Relaxed structures from a DFT study of a vacancy of O next to interstitial H in HfZrO4 (Pc); polar orthorhombic phase, Hf and Zr in alternate (001) planes, at a 3-fold site of O

They can include metastable forms, forms that only their symmetry keeps from distorting, and reference structures, such as a clean host or a free molecule. Many lattices were held, and may come from another functional. Learned potentials proposed many of the starting structures, and made any amorphous part.

A supercell with the defect (1 H, 16 Hf, 63 O and 16 Zr atoms, charge -3), relaxed in r2SCAN:
96
Lattice="10.5309 0 -0.0159 -0.0154 5.0511 10.1562 5.2654 -10.1022 -0.008" pbc="T T T"
Hf 13.323 -6.191 0.001
O 9.282 -4.875 1.205
O 6.649 -0.21 1.243
O 4.042 0.184 1.24
O 9.255 0.198 1.238
O 6.627 -5.293 1.266
O 11.913 -5.25 1.255
O 4.002 -4.83 1.279
O 1.368 -0.283 1.287
O 11.174 -7.95 1.787
O 5.929 -2.911 1.81
O 11.18 -2.919 1.822
O 3.307 -2.16 1.829
O 8.569 -2.177 1.787
O 8.565 -7.154 1.911
O 13.767 -7.17 1.889
O 5.85 -8.029 1.982
Zr 5.068 -6.26 2.519
Zr 10.34 -6.24 2.542
Zr 7.729 -3.9 2.488
Zr 12.97 -3.849 2.528
Zr 5.092 -1.184 2.523
Zr 10.36 -1.163 2.508
Zr 2.438 1.196 2.473
Zr 7.705 1.175 2.526
O 6.485 -5.272 3.802
O 11.737 -5.227 3.821
O 3.854 -4.861 3.809
O 9.1 -4.85 3.789
O 1.233 -0.189 3.828
O 6.468 -0.182 3.803
O 3.846 0.18 3.77
O 9.113 0.192 3.792
O 7.166 -2.862 4.276
O 9.834 -2.188 4.294
O 12.437 -7.914 4.36
O 9.815 -7.242 4.388
O 15.081 -7.22 4.393
O 12.471 -2.854 4.372
O 4.559 -2.186 4.356
O 1.941 2.187 4.413
Hf 5.454 -3.914 4.999
Hf 8.083 -6.197 5.121
Hf 13.33 -6.23 5.061
Hf 10.701 -3.852 5.085
Hf 8.077 -1.199 5.057
Hf 2.852 -1.142 5.099
Hf 5.412 1.147 5.106
Hf 10.735 1.189 5.053
O 12.012 -5.223 6.335
O 6.678 -5.092 6.341
O 9.44 -4.975 6.251
O 14.61 -4.844 6.293
O 6.724 -0.189 6.333
O 11.932 -0.215 6.335
O 9.321 0.204 6.305
O 3.979 0.259 6.296
H 6.127 -2.739 6.523
O 8.717 -2.266 6.689
O 11.282 -2.876 6.889
O 3.436 -2.197 6.897
O 0.695 2.186 6.895
O 5.941 2.169 6.889
O 3.279 2.912 6.948
O 8.581 2.9 6.896
Zr 10.366 -6.207 7.601
Zr 15.668 -6.184 7.587
Zr 13.05 -3.855 7.588
Zr 10.33 -1.185 7.569
Zr 2.505 1.145 7.617
Zr 7.726 1.183 7.603
Zr 7.519 -3.624 7.842
Zr 5.313 -1.476 7.806
O 9.133 0.192 8.845
O 6.534 -5.38 8.925
O 11.765 -5.233 8.875
O 9.154 -4.852 8.864
O 14.372 -4.9 8.872
O 11.747 -0.211 8.875
O 3.853 0.184 8.914
O 6.496 -0.12 8.955
O 9.766 -2.208 9.381
O 7.146 2.202 9.441
O 9.797 2.854 9.437
O 12.465 -2.865 9.45
O 1.924 2.136 9.502
O 4.528 2.866 9.45
O 4.592 -2.097 9.737
O 7.355 -3.157 10.017
Hf 5.439 -3.909 10.125
Hf 10.673 -3.894 10.1
Hf 7.997 -1.21 10.105
Hf 5.382 1.165 10.146
Hf 10.689 1.163 10.123
Hf 2.801 3.897 10.123
Hf 8.052 3.871 10.135

A supercell with the defect (1 H, 16 Hf, 63 O and 16 Zr atoms, charge -3), relaxed in HSE06:
96
Lattice="10.5309 0 -0.0159 -0.0154 5.0511 10.1562 5.2654 -10.1022 -0.008" pbc="T T T"
Hf 13.321 -6.195 0.011
Hf 5.393 -3.88 -0.001
Hf 8.066 -1.184 -0.012
O 9.291 -4.883 1.21
O 6.658 -0.198 1.249
O 4.049 0.177 1.245
O 9.265 0.187 1.243
O 6.637 -5.282 1.272
O 11.925 -5.235 1.263
O 4.013 -4.842 1.289
O 1.376 -0.273 1.3
O 11.185 -7.933 1.773
O 5.941 -2.894 1.797
O 11.192 -2.903 1.813
O 3.318 -2.174 1.816
O 8.579 -2.192 1.774
O 8.575 -7.17 1.898
O 13.778 -7.185 1.879
O 5.861 -8.011 1.969
Zr 5.066 -6.263 2.529
Zr 10.334 -6.242 2.546
Zr 7.727 -3.898 2.495
Zr 12.971 -3.843 2.535
Zr 5.088 -1.184 2.531
Zr 10.357 -1.161 2.516
Zr 2.431 1.198 2.482
Zr 7.702 1.176 2.535
O 6.465 -5.257 3.803
O 11.721 -5.214 3.822
O 3.838 -4.871 3.816
O 9.08 -4.866 3.784
O 1.21 -0.174 3.834
O 6.447 -0.167 3.802
O 3.825 0.163 3.769
O 9.092 0.175 3.794
O 12.43 -7.903 4.343
O 7.159 -2.855 4.268
O 4.555 -2.195 4.345
O 9.825 -2.201 4.28
O 7.197 -7.906 4.392
O 9.807 -7.254 4.37
O 15.073 -7.231 4.378
O 12.466 -2.841 4.355
Hf 5.45 -3.915 5.01
Hf 8.085 -6.203 5.129
Hf 13.328 -6.237 5.071
Hf 10.706 -3.845 5.092
Hf 8.078 -1.21 5.073
Hf 2.855 -1.146 5.11
Hf 5.409 1.154 5.115
Hf 10.734 1.195 5.066
O 9.466 -5 6.239
O 12.031 -5.209 6.342
O 6.687 -5.083 6.344
O 14.622 -4.863 6.3
O 6.737 -0.171 6.333
O 11.946 -0.203 6.344
O 9.336 0.188 6.311
O 3.983 0.258 6.297
H 6.151 -2.719 6.517
O 8.733 -2.282 6.685
O 11.299 -2.86 6.875
O 3.456 -2.216 6.884
O 0.705 2.201 6.887
O 5.953 2.186 6.876
O 3.291 2.899 6.938
O 8.592 2.882 6.884
Zr 10.366 -6.208 7.611
Zr 15.666 -6.186 7.597
Zr 13.053 -3.852 7.596
Zr 10.333 -1.188 7.579
Zr 2.505 1.147 7.627
Zr 7.723 1.185 7.613
Zr 5.323 -1.484 7.819
Zr 7.509 -3.615 7.852
O 9.119 0.182 8.844
O 6.526 -5.373 8.931
O 11.755 -5.22 8.877
O 9.147 -4.861 8.864
O 14.362 -4.908 8.873
O 11.733 -0.199 8.879
O 3.835 0.18 8.924
O 6.482 -0.11 8.96
O 12.458 -2.852 9.43
O 9.76 -2.215 9.368
O 7.137 2.214 9.424
O 9.789 2.846 9.422
O 4.519 2.858 9.437
O 1.915 2.148 9.488
O 4.583 -2.103 9.724
O 7.355 -3.159 10.012
Hf 5.441 -3.902 10.128
Hf 10.669 -3.89 10.107
Hf 7.991 -1.215 10.106
Hf 10.688 1.171 10.133
Hf 2.798 3.897 10.128

A supercell with the defect (1 H, 16 Hf, 63 O and 16 Zr atoms, charge -3), relaxed in PBEsol:
96
Lattice="10.5309 0 -0.0159 -0.0154 5.0511 10.1562 5.2654 -10.1022 -0.008" pbc="T T T"
Hf 13.325 -6.192 0
O 9.284 -4.877 1.216
O 4.041 0.186 1.248
O 9.257 0.198 1.248
O 6.629 -5.288 1.274
O 11.915 -5.249 1.264
O 4.004 -4.834 1.285
O 1.37 -0.277 1.296
O 6.649 -0.209 1.252
O 11.18 -7.945 1.784
O 5.934 -2.906 1.807
O 11.185 -2.912 1.818
O 3.312 -2.165 1.825
O 8.573 -2.183 1.786
O 8.57 -7.164 1.894
O 13.776 -7.178 1.878
O 5.86 -8.017 1.96
Zr 5.064 -6.257 2.521
Zr 10.335 -6.239 2.54
Zr 7.725 -3.902 2.491
Zr 12.965 -3.85 2.528
Zr 5.088 -1.184 2.524
Zr 10.355 -1.159 2.51
Zr 2.433 1.196 2.477
Zr 7.701 1.174 2.527
O 6.481 -5.274 3.809
O 11.733 -5.228 3.827
O 3.849 -4.862 3.812
O 9.095 -4.853 3.794
O 1.227 -0.188 3.834
O 6.464 -0.185 3.808
O 3.841 0.179 3.775
O 9.108 0.191 3.8
O 7.163 -2.868 4.273
O 9.831 -2.189 4.288
O 12.434 -7.917 4.352
O 9.81 -7.246 4.377
O 15.077 -7.222 4.381
O 12.469 -2.855 4.364
O 4.558 -2.185 4.352
O 1.937 2.186 4.4
Hf 5.45 -3.914 5.001
Hf 8.085 -6.2 5.122
Hf 13.328 -6.232 5.062
Hf 10.701 -3.85 5.087
Hf 8.075 -1.205 5.06
Hf 2.848 -1.143 5.099
Hf 5.411 1.145 5.105
Hf 10.733 1.19 5.058
O 12.012 -5.223 6.345
O 9.444 -4.982 6.256
O 14.604 -4.847 6.297
O 6.724 -0.191 6.342
O 11.93 -0.21 6.345
O 3.986 0.249 6.309
O 9.319 0.197 6.318
O 6.682 -5.082 6.352
H 6.146 -2.726 6.535
O 8.72 -2.284 6.686
O 11.287 -2.869 6.886
O 3.436 -2.198 6.89
O 0.702 2.2 6.887
O 5.949 2.171 6.883
O 3.289 2.903 6.941
O 8.588 2.894 6.893
Zr 10.372 -6.21 7.602
Zr 15.665 -6.169 7.59
Zr 13.049 -3.855 7.592
Zr 10.322 -1.186 7.577
Zr 2.497 1.147 7.617
Zr 7.727 1.18 7.602
Zr 7.52 -3.632 7.833
Zr 5.292 -1.456 7.792
O 6.538 -5.378 8.932
O 11.766 -5.235 8.88
O 14.369 -4.9 8.88
O 9.152 -4.85 8.862
O 11.747 -0.211 8.879
O 3.855 0.185 8.914
O 9.136 0.201 8.855
O 6.494 -0.126 8.958
O 12.464 -2.866 9.444
O 9.773 -2.203 9.38
O 7.147 2.197 9.433
O 4.532 2.869 9.445
O 9.8 2.86 9.434
O 1.926 2.137 9.493
O 4.589 -2.102 9.709
O 7.348 -3.144 9.981
Hf 5.439 -3.91 10.126
Hf 10.676 -3.893 10.101
Hf 8.004 -1.202 10.105
Hf 5.383 1.165 10.147
Hf 10.693 1.168 10.124
Hf 2.807 3.9 10.125
Hf 8.052 3.866 10.138

A supercell with the defect (1 H, 16 Hf, 63 O and 16 Zr atoms, charge -3), relaxed in RPBE:
96
Lattice="10.5309 0 -0.0159 -0.0154 5.0511 10.1562 5.2654 -10.1022 -0.008" pbc="T T T"
Hf 13.324 -6.187 -0.01
O 9.268 -4.867 1.201
O 6.639 -0.221 1.243
O 4.036 0.192 1.24
O 9.242 0.211 1.236
O 6.614 -5.304 1.261
O 11.899 -5.264 1.252
O 3.988 -4.818 1.274
O 1.356 -0.295 1.28
O 11.166 -7.959 1.807
O 5.92 -2.923 1.828
O 11.167 -2.93 1.842
O 8.559 -2.169 1.807
O 13.759 -7.16 1.906
O 8.552 -7.146 1.929
O 3.298 -2.149 1.852
O 5.843 -8.04 1.997
Zr 5.067 -6.258 2.51
Zr 10.337 -6.236 2.531
Zr 7.726 -3.906 2.478
Zr 12.967 -3.851 2.519
Zr 5.093 -1.182 2.516
Zr 10.354 -1.16 2.502
Zr 2.437 1.19 2.465
Zr 7.704 1.172 2.517
O 6.498 -5.288 3.796
O 11.747 -5.243 3.813
O 3.865 -4.847 3.798
O 9.114 -4.832 3.783
O 1.248 -0.206 3.818
O 6.482 -0.197 3.797
O 3.859 0.198 3.762
O 9.125 0.208 3.786
O 7.182 -2.881 4.286
O 9.851 -2.165 4.311
O 9.831 -7.223 4.4
O 15.098 -7.198 4.406
O 12.489 -2.875 4.387
O 4.58 -2.162 4.376
O 1.957 2.168 4.424
O 7.188 2.164 4.386
Hf 5.456 -3.911 4.994
Hf 10.735 1.186 5.042
Hf 8.083 -6.196 5.114
Hf 13.328 -6.229 5.052
Hf 10.7 -3.854 5.078
Hf 8.073 -1.197 5.051
Hf 2.851 -1.139 5.09
Hf 5.409 1.144 5.098
O 11.994 -5.235 6.334
O 6.666 -5.096 6.344
O 9.415 -4.95 6.259
O 14.593 -4.828 6.29
O 6.699 -0.216 6.34
O 11.913 -0.227 6.331
O 9.3 0.219 6.302
O 3.962 0.274 6.294
H 6.138 -2.749 6.531
O 8.707 -2.263 6.706
O 11.275 -2.883 6.91
O 3.434 -2.184 6.914
O 0.685 2.178 6.91
O 5.93 2.158 6.906
O 8.57 2.912 6.915
O 3.268 2.924 6.966
Zr 10.363 -6.199 7.589
Zr 15.661 -6.177 7.574
Zr 13.05 -3.854 7.58
Zr 10.32 -1.181 7.561
Zr 2.498 1.143 7.607
Zr 7.719 1.178 7.589
Zr 7.51 -3.633 7.831
Zr 5.317 -1.488 7.797
O 9.158 -4.835 8.849
O 9.137 0.205 8.836
O 6.54 -5.393 8.91
O 11.773 -5.247 8.868
O 14.377 -4.889 8.866
O 11.754 -0.224 8.864
O 6.501 -0.133 8.941
O 3.864 0.188 8.895
O 9.787 -2.184 9.399
O 12.485 -2.883 9.465
O 1.943 2.117 9.52
O 7.164 2.177 9.456
O 4.549 2.887 9.462
O 9.813 2.872 9.451
O 4.615 -2.081 9.748
O 7.374 -3.178 10.019
Hf 5.438 -3.912 10.114
Hf 10.676 -3.893 10.093
Hf 7.991 -1.216 10.091
Hf 5.381 1.163 10.134
Hf 10.687 1.162 10.114
Hf 2.805 3.898 10.117
Hf 8.05 3.868 10.128
